Relaxed structures: amorphous As45Ga13Te42

A learned potential made each cell by melting and quenching, and set its density. DFT then relaxed only the atoms.

A cell of the glass (As36Ga10Te34), relaxed in r2SCAN-D3:
80
Lattice="13.5848 0 0 0 13.5848 0 0 0 13.5848" pbc="T T T"
Ga 10.963 4.788 0.002
Te 1.463 8.437 0.145
As 9.122 3.12 0.19
As 1.038 11.024 0.193
As 6.452 11.324 0.198
As 3.608 5.39 0.322
Te 2.544 1.04 0.833
As 3.218 12.053 0.938
Ga 12.141 1.104 0.98
Te 7.458 4.935 1.083
Te 11.484 6.995 1.323
Te 10.532 11.333 1.437
Te 6.579 13.508 1.641
As 4.962 6.51 2.049
Te 1.129 4.329 2.22
Te 10.052 2.006 2.412
Ga 8.937 13.126 2.674
Te 0.132 0.372 2.927
Te 8.079 8.371 2.883
As 9.823 6.459 3.214
As 4.774 4.333 3.308
As 3.323 7.795 3.474
As 13.503 2.727 4.028
Te 5.574 10.688 4.095
Te 2.75 5.454 4.58
Te 1.682 11.071 4.858
As 8.847 12.028 4.885
Te 6.787 4.72 5.027
Ga 6.899 7.436 5.002
Ga 10.732 7.491 5.227
As 3.912 12.399 5.195
Te 2.119 2.052 5.337
As 11.285 12.434 5.283
As 4.744 8.563 5.381
Te 12.007 9.834 5.701
As 7.72 0.389 5.909
Te 12.931 6.276 6.042
Te 9.835 1.965 6.069
Te 8.714 7.395 7.019
As 1.397 3.725 7.221
Ga 5.601 4.315 7.424
Te 4.639 1.844 7.508
Ga 1.649 11.023 7.475
As 12.695 2.884 7.619
As 8.496 10.021 7.679
As 11.495 12.567 7.744
Te 4.185 11.745 7.785
As 11.594 5.084 7.928
As 3.789 5.886 7.964
As 0.332 13.103 8.007
Ga 10.888 10.188 8.161
As 8.042 13.273 8.293
As 10.172 0.955 8.484
Te 1.378 8.645 8.634
Te 5.456 7.873 8.81
As 2.404 2.447 9.095
Te 7.561 3.962 9.141
Ga 6.564 1.463 9.371
As 7.565 9.932 9.869
As 3.51 9.27 10.034
As 12.757 5.564 10.114
Te 13.222 2.903 10.225
Te 3.249 4.681 10.228
Te 11.971 9.132 10.283
Te 0.157 13.233 10.624
Te 10.377 5.361 11.088
Te 6.501 6.151 11.148
As 1.579 11.172 11.355
As 5.898 12.13 11.462
Te 9.376 8.954 11.557
Te 9.655 13.396 11.715
As 6.105 1.009 11.774
As 3.592 1.327 11.894
As 3.37 7.559 12.097
As 3.57 12.495 12.097
Te 5.729 8.362 12.876
Ga 8.802 11.208 12.931
As 5.547 4.283 12.964
As 11.789 12.72 13.112
Te 13.199 3.306 13.509

A cell of the glass (As37Ga11Te34), relaxed in r2SCAN-D3:
82
Lattice="13.6772 0 0 0 13.6772 0 0 0 13.6772" pbc="T T T"
As 3.113 5.919 0.092
Te 3.686 11.809 0.072
Te 6.933 5.676 0.331
As 4.385 8.027 0.389
As 12.483 11.816 0.406
As 9.253 2.858 0.573
As 10.579 0.813 0.685
Te 0.501 3.187 0.915
As 5.87 10.747 0.919
As 4.66 2.461 1.016
As 12.956 7.36 1.046
As 7.112 1.635 1.147
As 4.75 4.913 1.661
Ga 1.558 6.68 1.858
Te 9.472 10.198 1.968
Ga 12.507 1.502 2.072
Te 0.343 12.887 2.194
Te 10.522 6.076 2.359
Ga 9.658 3.611 2.904
Te 1.827 9.104 3.168
Te 3.683 1.695 3.303
As 7.719 0.868 3.449
Ga 9.213 8.049 3.456
Te 5.713 11.164 3.515
As 12.865 8.978 3.623
Te 1.549 4.991 3.905
Te 6.705 7.563 3.913
Te 7.322 3.352 4.072
Ga 5.517 0.038 4.177
Te 11.735 2.782 4.227
As 3.929 5.857 4.814
As 12.609 6.798 4.819
Te 10.288 11.956 5.247
Ga 2.849 8.032 5.417
Te 0.707 12.121 5.451
As 12.508 10.282 5.775
Te 10.427 7.965 5.858
Ga 6.608 8.745 6.225
As 11.613 0.352 6.318
Te 4.276 10.006 6.437
Te 0.957 2.694 6.63
Te 5.11 13.622 6.811
Te 0.61 7.515 6.935
Te 7.848 5.356 6.985
Te 8.5 10.588 7.041
As 9.647 1.673 7.122
As 3.895 5.383 7.281
Ga 1.484 5.059 7.629
As 4.566 3.023 7.667
Ga 7.005 12.522 8.242
As 7.176 7.494 8.322
Te 0.667 11.956 8.259
As 6.958 3.343 8.366
Te 11.104 3.418 8.455
As 4.775 7.254 8.745
As 12.276 13.504 8.651
As 13.379 2.091 8.882
Te 8.847 0.351 9.26
Te 11.561 9.643 9.549
Te 2.61 0.543 9.936
As 10.732 7.186 9.913
As 3.719 2.902 10.047
Te 1.676 4.691 10.21
Te 5.804 11.227 10.247
Te 2.462 9.388 10.626
As 12.975 6.465 10.726
Te 6.93 4.322 10.791
As 4.85 5.966 10.885
Ga 13.638 8.858 11.039
Te 9.643 11.083 11.489
As 13.165 12.818 11.873
As 11.533 1.022 12.107
As 13.493 2.608 12.127
As 1.408 0.712 12.337
Te 6.909 0.674 12.33
As 6.117 7.569 12.372
Te 9.865 6.956 12.527
As 7.198 11.786 12.473
As 12.168 5.745 12.965
As 2.572 9.473 13.216
Ga 10.475 9.448 13.366
As 12.96 9.436 13.364

A cell of the glass (As36Ga10Te34), relaxed in r2SCAN-D3:
80
Lattice="13.5848 0 0 0 13.5848 0 0 0 13.5848" pbc="T T T"
As 7.557 3.524 0.265
Ga 8.471 12.09 0.423
As 1.718 5.58 0.64
As 11.527 9.962 0.683
Te 1.475 11.167 1.076
Te 10.952 12.468 1.052
Te 7.721 9.667 1.349
Te 4.654 7.483 1.425
Te 3.171 1.046 1.526
Te 8.48 5.607 1.626
As 0.036 4.105 1.733
Te 7.258 0.331 2.007
As 10.074 8.794 2.292
As 13.387 9.606 2.311
Te 10.809 2.256 2.371
As 2.338 7.024 2.543
Te 12.401 6.051 3.012
Ga 6.257 6.253 3.01
Ga 4.838 13.398 3.043
Ga 10.298 4.581 3.408
Te 4.585 10.746 3.386
Te 0.119 13.441 3.382
As 1.574 3.308 3.557
As 7.185 10.429 3.843
As 8.87 0.325 4.146
Te 5.027 4.251 4.053
As 10.414 10.304 4.25
As 12.872 11.041 4.265
As 2.678 5.391 4.402
As 7.72 2.548 4.513
As 11.984 1.386 4.603
Te 7.432 7.935 4.844
As 13.447 3.232 5.34
Te 4.282 0.743 5.522
Te 11.343 8.185 5.518
Te 9.34 4.141 5.786
As 1.925 11.429 5.8
Ga 4.36 11.608 6.031
As 7.445 12.954 6.026
As 4.969 8.109 6.158
Te 1.933 8.833 6.342
As 6.576 1.609 6.516
Ga 0.579 1.77 7.265
As 5.832 10.113 7.374
As 5.749 6.146 7.553
Te 9.462 13.154 7.624
As 10.319 8.907 7.811
Te 1.246 12.835 7.906
Te 13.305 6.452 8.123
Te 2.425 3.676 8.21
As 12.284 10.385 8.153
As 0.638 8.868 8.644
Te 12.101 2.312 8.744
As 10.924 6.832 9.005
As 7.193 7.477 9.095
As 3.87 6.106 9.199
As 4.341 10.132 9.327
Te 5.355 0.303 9.376
Ga 7.961 0.371 9.672
As 4.799 3.881 9.981
Te 8.74 2.811 10.121
As 1.459 4.554 10.513
As 8.348 5.924 10.711
Te 5.187 8.067 10.739
Te 12.18 10.68 10.733
Ga 5.69 11.656 10.695
Ga 11.208 8.306 10.936
Ga 13.122 3.028 11.028
As 2.602 1.042 11.281
Te 8.314 11.858 11.337
As 3.186 3.392 11.829
Te 8.849 8.213 11.997
Te 6.286 5.151 12.187
Te 11.357 4.546 12.394
As 9.576 2.619 12.558
Te 2.06 9.302 12.62
Te 0.391 1.173 12.684
As 4.435 0.507 12.906
Te 0.091 7.361 13.02
Te 4.573 11.467 13.055

A cell of the glass (As37Ga11Te34), relaxed in r2SCAN-D3:
82
Lattice="13.6772 0 0 0 13.6772 0 0 0 13.6772" pbc="T T T"
Te 6.467 7.876 0.173
Ga 2.634 9.616 0.522
As 0.294 10.424 0.508
Te 10.521 12.798 0.508
Ga 2.89 12.992 0.46
Te 13.317 2.386 0.631
Ga 8.16 9.797 0.784
As 10.58 9.331 1.019
Te 0.619 6.776 1.07
As 7.866 1.455 1.315
As 10.284 5.413 1.535
As 2.044 2.978 1.674
Ga 12.691 4.927 1.946
As 4.597 5.552 2.356
As 8.934 13.258 2.527
As 6.736 4.296 2.611
As 5.831 1.976 2.65
As 5.697 7.741 2.706
Te 7.182 11.333 2.656
Te 3.281 8.809 2.916
Te 12.912 0.695 3.092
Te 3.067 12.874 3.092
As 10.443 8.117 3.154
As 1.809 1.361 3.651
As 12.939 11.036 3.772
Te 9.677 3.099 4.201
As 12.576 8.58 4.301
Te 13.612 4.618 4.372
As 4.017 4.647 4.618
Ga 12.189 2.536 4.819
As 10.764 11.838 4.813
As 6.16 1.787 5.147
As 6.4 4.26 5.105
As 10.479 9.39 5.286
Te 9.825 5.694 5.583
As 8.512 1.241 5.697
Te 0.904 11.538 5.73
Te 5.774 8.022 6.198
As 3.707 6.414 6.36
Te 6.96 12.04 6.508
Ga 7.897 6.818 7.096
As 11.075 12.62 7.15
Te 12.528 1.278 7.153
Te 0.293 7.336 7.252
Ga 11.489 6.696 7.527
As 9.764 8.481 7.499
As 8.382 2.788 7.65
As 4.735 11.312 7.79
As 4.602 4.687 7.907
Te 12.875 10.909 7.855
Te 3.219 13.463 7.966
Te 2.237 3.447 8.13
Ga 10.624 2.463 8.674
As 7.923 12.786 8.858
Ga 0.67 5.462 8.985
As 6.902 1.398 9.067
Te 11.669 4.889 9.437
Te 7.794 5.727 9.453
As 4.601 8.237 9.614
As 5.938 11.706 9.962
As 5.082 5.833 10.082
Te 6.961 9.238 10.135
Te 1.459 9.954 10.309
As 3.181 13.586 10.592
As 2.903 2.422 10.832
Te 10.913 10.105 10.82
Te 10.607 1.048 10.853
As 0.767 13.059 10.989
Te 2.203 5.896 11.12
Ga 8.072 1.713 11.196
Te 0.297 2.175 11.174
As 3.071 8.451 11.706
Ga 13.131 9.583 12.052
Te 8.714 11.569 12.378
Te 12.745 6.895 12.472
Te 7.673 3.959 12.56
Te 6.802 0.125 12.958
Te 4.47 11.151 13.226
Te 10.323 3.654 13.277
As 10.282 7.189 13.483
As 0.54 12.779 13.485
Te 3.659 1.836 13.635

A cell of the glass (As36Ga10Te34), relaxed in r2SCAN-D3:
80
Lattice="13.5848 0 0 0 13.5848 0 0 0 13.5848" pbc="T T T"
As 6.024 2.037 0.034
Te 9.517 8.699 0.416
Te 4.708 5.827 0.551
Te 2.208 9.745 0.682
Ga 10.17 1.859 0.829
Te 12.162 13.499 0.812
As 7.866 12.395 0.933
Te 11.999 3.807 1.099
As 6.784 4.194 1.097
Ga 0.594 1.451 1.629
Ga 4.589 9.73 1.668
Te 2.668 13.389 1.66
As 5.999 7.693 1.91
Te 4.284 2.016 1.998
Te 13.024 7.633 2.188
Ga 8.983 10.571 2.174
Te 2.199 4.626 2.828
Te 8.495 1.437 2.884
Te 10.385 5.004 3.057
Te 11.37 11.054 3.197
Te 5.317 11.779 3.249
As 0.556 2.781 3.768
Ga 1.159 6.747 3.943
As 11.362 8.556 3.911
Te 7.532 9.6 4.185
As 9.094 7.416 4.264
Te 6.6 4.99 4.482
Ga 12.149 3.986 4.748
Te 2.874 8.545 4.72
As 8.472 3.178 5.06
Te 11.583 0.05 5.353
As 4.188 11.895 5.627
Te 4.13 1.003 5.661
Ga 1.4 1.456 5.739
As 4.225 4.689 5.661
As 8.189 12.419 5.958
Te 13.406 5.969 6.12
As 0.4 12.787 6.076
As 12.043 8.244 6.305
As 4.304 7.1 6.363
As 9.836 7.114 6.616
Te 11.32 2.465 6.718
As 9.979 10.813 6.727
As 6.239 11.191 6.934
As 7.089 2.216 6.981
As 8.55 8.978 7.596
As 8.439 0.371 7.939
As 6.729 6.027 7.87
Te 1.54 2.804 7.979
As 4.769 4.49 8.086
As 3.716 1.338 8.336
As 3.089 6.243 8.399
As 0.264 13.15 8.547
Te 8.278 3.968 8.587
As 2.697 12.662 8.833
As 13.033 10.776 8.874
As 10.632 11.471 9.071
Te 6.422 12.692 9.087
Te 11.558 7.592 9.631
Te 3.777 9.586 9.753
As 9.598 9.298 9.864
As 6.595 6.954 10.155
Te 11.414 3.993 10.318
As 4.152 7.119 10.455
As 11.048 1.42 10.683
Ga 6.832 4.651 10.976
Te 4.873 2.988 11.429
Te 2.968 13.129 11.437
Te 13.345 10.663 11.51
Ga 2.558 10.578 11.832
As 13.045 0.527 11.965
Te 0.946 6.595 12.015
As 12.448 8.149 12.037
As 9.127 1.353 12.21
Ga 12.98 4.532 12.261
Te 9.474 12.305 12.43
Te 1.066 2.525 12.664
Te 8.64 4.678 12.864
Te 6.131 10.868 13.219
As 7.062 8.313 13.331

A cell of the glass (As37Ga11Te34), relaxed in r2SCAN-D3:
82
Lattice="13.6772 0 0 0 13.6772 0 0 0 13.6772" pbc="T T T"
As 6.149 8.15 0.1
Te 4.789 4.165 0.278
Ga 0.049 3.183 0.487
Te 10.41 8.117 0.783
Te 1.83 1.428 1.142
As 7.137 9.966 1.473
Te 5.993 13.661 1.6
As 6.877 6.421 1.724
As 8.452 2.473 2.047
As 13.126 5.029 2.035
Te 3.374 8.386 2.049
As 3.786 12.196 1.998
Te 12.704 8.935 2.12
Ga 5.954 2.797 2.222
As 9.598 4.627 2.357
Te 9.957 12.429 2.423
As 5.062 10.222 2.871
As 7.979 8.25 3.094
As 4.878 6.578 3.216
Ga 2.29 2.717 3.336
Te 1.665 5.248 3.283
As 12.458 1.344 3.366
As 11.606 3.73 3.514
Ga 7.689 13.065 3.589
As 12.168 7.409 4.162
Te 13.376 11.805 4.179
Te 8.551 1.736 4.583
Te 4.625 2.718 4.583
As 10.886 13.564 4.597
As 6.201 7.96 4.827
Te 10.098 8.781 5.24
Te 0.56 1.864 5.292
Te 7.197 5.569 5.318
Te 4.115 12.762 5.342
As 0.529 8.148 5.389
Te 7.651 11.32 5.504
Ga 1.507 12.985 5.71
Te 11.297 4.507 5.984
Ga 9.447 6.351 6.308
Ga 13.467 10.277 6.39
As 3.033 4.374 6.516
Ga 5.445 11.017 6.894
As 3.687 7.984 6.995
As 7.116 0.598 7.444
Te 0.312 6.639 7.459
Te 11.206 9.998 7.704
As 4.469 5.78 7.874
Te 10.324 1.7 7.989
As 5.76 8.873 8.028
Te 1.377 11.638 7.952
Te 2.548 2.495 8.186
As 12.726 0.673 8.355
Te 7.001 3.013 8.401
Te 5.047 13.13 8.608
As 9.033 13.194 8.609
Ga 11.889 7.674 8.741
Te 9.783 6.177 8.868
As 2.469 8.505 9.116
As 2.826 6.09 9.732
As 4.654 9.222 10.234
As 13.365 1.84 10.483
As 12.123 13.395 10.533
Ga 6.006 2.471 10.734
Te 3.442 2.994 10.769
As 6.557 5.845 10.781
As 11.348 3.178 10.962
As 0.107 11.636 11.062
As 8.87 13.452 11.086
Te 12.66 8.149 11.221
Te 8.767 10.79 11.32
Te 6.188 13.538 11.285
As 4.457 7.005 11.367
Te 2.354 12.94 11.605
As 12.203 5.475 12.012
Te 8.053 7.626 12.001
As 6.915 4.007 12.437
Ga 10.944 9.934 12.56
Te 0.955 5.23 12.75
As 11.399 2.566 13.305
Te 3.547 11.085 13.252
Te 12.7 11.639 13.473
As 10.24 4.693 13.575
